Relaxed structures: P-4m2 AlInP2(100) [zincblende (110)] on Cmc21 BaZnF4(010)

3 cells of AlInP2(100) on 3 of BaZnF4(010), with [011] along [10-1]; the film is strained by +4.8% and +1.8% in the plane and −2.1% along its normal. The learned potential PET-MAD placed the film on the substrate, for up to three pairs of terminations. DFT then relaxed up to 6 Å on each side of the interface, with the rest of the substrate held and the rest of the film rigid, and the same atoms of each slab alone.

The interface (15 Al, 18 Ba, 72 F, 15 In, 30 P and 18 Zn atoms), relaxed in r2SCAN+rVV10:
168
Lattice="4.2128 5.7647 0 -8.4256 5.7647 0 0 0 53.76" pbc="T T F"
F -6.321 4.337 7.08
F -2.108 4.337 7.08
F 2.104 4.337 7.08
F -2.107 1.526 7.508
F -6.319 7.291 7.508
F -2.107 7.291 7.508
Ba -4.216 2.943 8.02
Ba -0.003 2.943 8.02
Ba -4.216 8.707 8.02
Zn -6.32 5.641 8.518
Zn -2.107 5.641 8.518
Zn 2.106 5.641 8.518
F -4.212 5.594 8.773
F 0.001 5.594 8.773
F -4.212 11.359 8.773
F -2.105 3.821 9.604
F 2.108 3.821 9.604
F -2.105 9.586 9.604
F -6.318 6.627 10.267
F -2.105 6.627 10.267
F 2.107 6.627 10.267
F 0.001 2.649 11.007
F -4.212 8.413 11.007
F 0.001 8.413 11.007
Zn -2.106 2.677 11.202
Zn -6.319 8.441 11.202
Zn -2.106 8.441 11.202
Ba -4.213 5.754 11.983
Ba 0 5.754 11.983
Ba -4.213 11.519 11.983
F -2.106 4.236 12.372
F 2.106 4.236 12.372
F -2.106 10.001 12.372
F -2.106 1.475 12.776
F -6.319 7.24 12.776
F -2.106 7.24 12.776
F -4.213 4.358 14.204
F 0 4.358 14.204
F -4.213 10.122 14.204
F 0 1.354 14.608
F -4.213 7.119 14.608
F 0 7.119 14.608
Ba -2.106 2.872 14.998
Ba -6.319 8.636 14.998
Ba -2.106 8.636 14.998
Zn -4.213 5.557 15.79
Zn 0 5.557 15.79
Zn -4.213 11.321 15.79
F -6.319 5.519 15.963
F -2.106 5.519 15.963
F 2.106 5.519 15.963
F -4.213 3.696 16.672
F 0 3.696 16.672
F -4.213 9.46 16.672
F 0 0.813 17.472
F -4.213 6.578 17.472
F 0 6.578 17.472
F -2.106 2.636 18.18
F -6.319 8.401 18.18
F -2.106 8.401 18.18
Zn 0 2.674 18.353
Zn -4.213 8.439 18.353
Zn 0 8.439 18.353
Ba -6.319 5.754 19.146
Ba -2.106 5.754 19.146
Ba 2.106 5.754 19.146
F -4.213 4.236 19.535
F 0 4.236 19.535
F -4.213 10.001 19.535
F 0 1.475 19.94
F -4.213 7.24 19.94
F 0 7.24 19.94
F -6.319 4.358 21.367
F -2.106 4.358 21.367
F 2.106 4.358 21.367
F -6.319 7.119 21.771
F -2.106 7.119 21.771
F 2.106 7.119 21.771
Ba -4.206 8.631 22.138
Ba -4.193 2.876 22.184
Ba -0.037 2.883 22.195
Zn -2.058 5.549 22.903
Zn -6.303 5.574 22.92
F -4.266 5.502 23.035
Zn 2.126 5.567 23.002
F -4.225 11.398 23.074
F 0.084 5.603 23.175
F -2.101 3.849 23.855
F -2.433 9.648 23.927
F 2.051 3.705 24.131
F -2.237 6.751 24.405
F -6.18 6.542 24.694
F 2.293 6.416 24.801
F -0.241 8.478 24.854
F -4.257 8.553 25.447
Zn -2.162 8.463 25.554
Zn -6.083 8.207 25.74
Ba -3.786 5.092 25.851
Ba -4.041 11.206 26.005
F 0.481 2.324 26.135
Ba 0.075 6.242 26.073
F -1.423 4.211 26.447
F -6.14 4.316 26.584
F -2.226 7.09 26.856
F -5.874 6.868 27.469
Zn -0.79 2.865 27.581
F -0.024 8.467 27.601
F 0.903 4.395 27.887
P -4.562 9.34 28.819
P -3.29 5.394 29.027
P -1.828 1.54 29.061
Al -5.05 7.006 29.063
Al -3.752 3.117 29.212
Al 1.954 4.826 29.261
In -1.761 5.924 30.935
P -6.489 6.483 30.926
In -3.086 9.809 30.856
In -0.223 2.073 31.041
P -0.961 8.341 31.01
P 0.461 4.557 31.059
P -1.86 1.58 32.935
Al -3.827 3.064 32.936
P -3.259 5.415 32.948
Al -5.199 6.909 32.922
P -4.625 9.28 32.882
Al 1.837 4.974 32.968
In -0.286 2.091 34.895
P 0.499 4.538 34.894
In -1.69 5.934 34.895
P -6.522 6.459 34.894
P -0.905 8.381 34.894
In -3.095 9.777 34.895
P -1.856 1.585 36.853
Al -3.806 3.066 36.853
Al 1.812 4.987 36.853
P -3.26 5.429 36.853
Al -5.21 6.909 36.853
P -4.664 9.272 36.853
In -0.286 2.091 38.812
P 0.499 4.538 38.811
In -1.69 5.934 38.812
P -6.522 6.459 38.811
P -0.905 8.381 38.811
In -3.095 9.777 38.812
P -1.856 1.585 40.77
Al -3.806 3.066 40.77
Al 1.812 4.987 40.77
P -3.26 5.429 40.77
Al -5.21 6.909 40.77
P -4.664 9.272 40.77
In -0.277 2.1 42.7
P 0.525 4.556 42.737
In -1.681 5.943 42.7
P -6.496 6.478 42.737
P -0.879 8.399 42.737
In -3.086 9.786 42.7
P -1.841 1.599 44.721
Al -3.788 3.085 44.741
Al 1.83 5.006 44.741
P -3.245 5.442 44.721
Al -5.192 6.928 44.741
P -4.649 9.285 44.721
In 0.114 2.234 46.185
In -1.29 6.077 46.185
In -2.695 9.92 46.185
P 0.642 4.604 46.754
P -6.38 6.525 46.754
P -0.762 8.447 46.754

The strained slab of P-4m2 AlInP2(100) [zincblende (110)] alone (15 Al, 15 In and 30 P atoms), relaxed in r2SCAN+rVV10:
60
Lattice="4.2128 5.7647 0 -8.4256 5.7647 0 0 0 32" pbc="T T F"
P -1.739 1.476 7.048
P -3.142 5.319 7.047
P -4.547 9.162 7.048
Al -3.405 3.053 7.681
Al 2.213 4.974 7.681
Al -4.809 6.895 7.681
In -0.241 1.96 9.077
In -1.645 5.802 9.076
In -3.05 9.646 9.077
P 0.525 4.401 9.213
P -6.497 6.322 9.213
P -0.88 8.244 9.213
P -1.781 1.456 11.111
P -3.185 5.299 11.111
P -4.59 9.142 11.111
Al -3.742 2.935 11.159
Al 1.875 4.857 11.159
Al -5.146 6.778 11.159
In -0.242 1.962 13.094
P 0.543 4.409 13.092
In -1.646 5.805 13.094
P -6.478 6.331 13.092
P -0.861 8.252 13.092
In -3.051 9.648 13.094
P -1.812 1.457 15.052
Al -3.762 2.937 15.052
Al 1.856 4.859 15.052
P -3.216 5.3 15.052
Al -5.166 6.78 15.052
P -4.62 9.143 15.052
In -0.242 1.962 17.011
P 0.543 4.409 17.01
In -1.646 5.805 17.011
P -6.478 6.331 17.01
P -0.861 8.252 17.01
In -3.051 9.648 17.011
P -1.812 1.457 18.969
Al -3.762 2.937 18.969
Al 1.856 4.859 18.969
P -3.216 5.3 18.969
Al -5.166 6.78 18.969
P -4.62 9.143 18.969
In -0.233 1.971 20.899
P 0.569 4.428 20.936
In -1.637 5.815 20.899
P -6.452 6.349 20.936
P -0.835 8.271 20.936
In -3.042 9.658 20.899
P -1.797 1.47 22.92
Al -3.744 2.956 22.94
Al 1.874 4.878 22.94
P -3.201 5.314 22.92
Al -5.148 6.799 22.94
P -4.605 9.157 22.92
In 0.158 2.105 24.384
In -1.246 5.948 24.384
In -2.651 9.791 24.384
P 0.686 4.475 24.953
P -6.336 6.397 24.953
P -0.718 8.318 24.953

The interface (15 Al, 18 Ba, 72 F, 15 In, 30 P and 18 Zn atoms), relaxed in r2SCAN+rVV10:
168
Lattice="4.2128 5.7647 0 -8.4256 5.7647 0 0 0 53.76" pbc="T T F"
F -6.321 4.337 6.929
F -2.108 4.337 6.929
F 2.104 4.337 6.929
F -2.107 1.526 7.357
F -6.319 7.291 7.357
F -2.107 7.291 7.357
Ba -4.216 2.943 7.87
Ba -0.003 2.943 7.87
Ba -4.216 8.707 7.87
Zn -6.32 5.641 8.368
Zn -2.107 5.641 8.368
Zn 2.106 5.641 8.368
F -4.212 5.594 8.623
F 0.001 5.594 8.623
F -4.212 11.359 8.623
F -2.105 3.821 9.454
F 2.108 3.821 9.454
F -2.105 9.586 9.454
F -6.318 6.627 10.117
F -2.105 6.627 10.117
F 2.107 6.627 10.117
F 0.001 2.649 10.857
F -4.212 8.413 10.857
F 0.001 8.413 10.857
Zn -2.106 2.677 11.052
Zn -6.319 8.441 11.052
Zn -2.106 8.441 11.052
Ba -4.213 5.754 11.832
Ba 0 5.754 11.832
Ba -4.213 11.519 11.832
F -2.106 4.236 12.222
F 2.106 4.236 12.222
F -2.106 10.001 12.222
F -2.106 1.475 12.626
F -6.319 7.24 12.626
F -2.106 7.24 12.626
F -4.213 4.358 14.053
F 0 4.358 14.053
F -4.213 10.122 14.053
F 0 1.354 14.458
F -4.213 7.119 14.458
F 0 7.119 14.458
Ba -2.106 2.872 14.847
Ba -6.319 8.636 14.847
Ba -2.106 8.636 14.847
Zn -4.213 5.557 15.64
Zn 0 5.557 15.64
Zn -4.213 11.321 15.64
F -6.319 5.519 15.813
F -2.106 5.519 15.813
F 2.106 5.519 15.813
F -4.213 3.696 16.521
F 0 3.696 16.521
F -4.213 9.46 16.521
F 0 0.813 17.321
F -4.213 6.578 17.321
F 0 6.578 17.321
F -2.106 2.636 18.03
F -6.319 8.401 18.03
F -2.106 8.401 18.03
Zn 0 2.674 18.203
Zn -4.213 8.439 18.203
Zn 0 8.439 18.203
Ba -6.319 5.754 18.996
Ba -2.106 5.754 18.996
Ba 2.106 5.754 18.996
F -4.213 4.236 19.385
F 0 4.236 19.385
F -4.213 10.001 19.385
F 0 1.475 19.789
F -4.213 7.24 19.789
F 0 7.24 19.789
F -6.319 4.358 21.217
F -2.106 4.358 21.217
F 2.106 4.358 21.217
F -6.319 7.119 21.621
F -2.106 7.119 21.621
F 2.106 7.119 21.621
Ba -4.197 2.891 21.962
Ba -4.219 8.642 21.982
Ba 0.006 2.859 22.057
Zn -6.325 5.541 22.788
Zn -2.106 5.586 22.829
Zn 2.098 5.578 22.805
F -0.034 5.505 22.956
F -4.2 5.624 22.964
F -4.229 11.279 23.011
F -1.913 9.434 23.624
F 2.022 3.797 23.739
F -2.358 3.849 23.892
F -6.42 6.794 24.286
F 2.05 6.772 24.397
F -1.97 6.517 24.638
F -4.13 8.204 24.646
F -0.169 2.942 25.244
Zn -2.205 8.378 25.374
Zn -5.954 8.545 25.373
F -0.1 8.404 25.537
Zn -2.215 2.771 25.591
Ba -4.308 5.548 25.846
Ba 0.085 0.401 25.991
F -2.357 10.154 26.043
Ba 0.178 5.568 26.072
F 2.476 4.408 26.377
F -6.032 7.25 26.757
F -2.18 4.323 26.873
F 2.099 7.191 26.987
F -3.095 7.583 27.023
P 0.455 2.856 28.931
P -6.557 4.815 28.997
P -0.875 6.645 29.027
In -2.892 8.134 29.188
In -1.583 4.258 29.332
In -0.076 0.515 29.61
Al 1.698 3.239 30.915
P -4.755 7.543 30.873
P -3.418 3.683 30.958
Al -5.35 5.194 30.971
P 2.216 5.6 31.03
Al 0.274 7.081 31.001
P 0.407 2.817 32.933
In -1.808 4.2 32.937
In -3.235 8.047 32.909
In -0.376 0.362 33
P -6.621 4.733 32.965
P -1.031 6.658 32.971
Al 1.703 3.253 34.909
P -3.369 3.694 34.909
Al -5.319 5.174 34.909
P 2.248 5.616 34.909
Al 0.298 7.096 34.909
P -4.773 7.537 34.909
In -0.395 0.356 36.868
P 0.39 2.803 36.867
In -1.799 4.199 36.868
P -6.631 4.725 36.867
P -1.014 6.646 36.867
In -3.204 8.043 36.868
Al 1.703 3.253 38.827
P -3.369 3.694 38.826
Al -5.319 5.174 38.827
P 2.248 5.616 38.826
Al 0.298 7.096 38.827
P -4.773 7.537 38.826
In -0.395 0.356 40.786
P 0.39 2.803 40.785
In -1.799 4.199 40.786
P -6.631 4.725 40.785
P -1.014 6.646 40.785
In -3.204 8.043 40.786
Al 1.719 3.251 42.72
Al -5.303 5.172 42.72
Al 0.314 7.094 42.72
P -3.342 3.694 42.768
P 2.275 5.615 42.768
P -4.746 7.537 42.768
P 0.366 2.803 44.667
P -6.655 4.724 44.667
P -1.038 6.646 44.667
In -0.403 0.362 44.802
In -1.808 4.205 44.802
In -3.212 8.048 44.802
Al 2.054 3.375 46.204
Al -4.967 5.296 46.204
Al 0.65 7.218 46.204
P -3.299 3.724 46.836
P 2.318 5.646 46.836
P -4.704 7.567 46.836

The strained slab of P-4m2 AlInP2(100) [zincblende (110)] alone (15 Al, 15 In and 30 P atoms), relaxed in r2SCAN+rVV10:
60
Lattice="4.2128 5.7647 0 -8.4256 5.7647 0 0 0 32" pbc="T T F"
P 0.528 2.855 7.045
P -6.493 4.776 7.045
P -0.876 6.699 7.045
In -0.009 0.484 7.602
In -1.413 4.328 7.601
In -2.818 8.17 7.601
Al 1.704 3.254 9.057
P -3.363 3.695 9.076
Al -5.318 5.175 9.057
P 2.254 5.616 9.075
Al 0.299 7.097 9.056
P -4.768 7.537 9.075
In -0.39 0.364 11.083
P 0.41 2.82 11.064
In -1.794 4.207 11.084
P -6.611 4.741 11.064
P -0.994 6.664 11.064
In -3.199 8.05 11.083
Al 1.702 3.254 13.029
P -3.37 3.696 13.029
Al -5.319 5.176 13.029
P 2.248 5.617 13.029
Al 0.298 7.097 13.029
P -4.774 7.539 13.029
In -0.395 0.358 14.988
P 0.39 2.805 14.987
In -1.8 4.201 14.988
P -6.632 4.726 14.987
P -1.015 6.648 14.987
In -3.204 8.044 14.988
Al 1.702 3.254 16.946
P -3.37 3.696 16.946
Al -5.319 5.176 16.946
P 2.248 5.617 16.946
Al 0.298 7.097 16.946
P -4.774 7.539 16.946
In -0.395 0.358 18.905
P 0.39 2.805 18.904
In -1.8 4.201 18.905
P -6.632 4.726 18.904
P -1.015 6.648 18.904
In -3.204 8.044 18.905
Al 1.718 3.252 20.839
Al -5.303 5.173 20.839
Al 0.314 7.095 20.839
P -3.342 3.695 20.888
P 2.275 5.617 20.888
P -4.747 7.538 20.888
P 0.365 2.804 22.787
P -6.656 4.726 22.787
P -1.039 6.647 22.787
In -0.404 0.363 22.922
In -1.808 4.206 22.922
In -3.212 8.049 22.922
Al 2.054 3.376 24.324
Al -4.968 5.298 24.324
Al 0.65 7.219 24.324
P -3.3 3.725 24.956
P 2.317 5.647 24.956
P -4.704 7.569 24.956
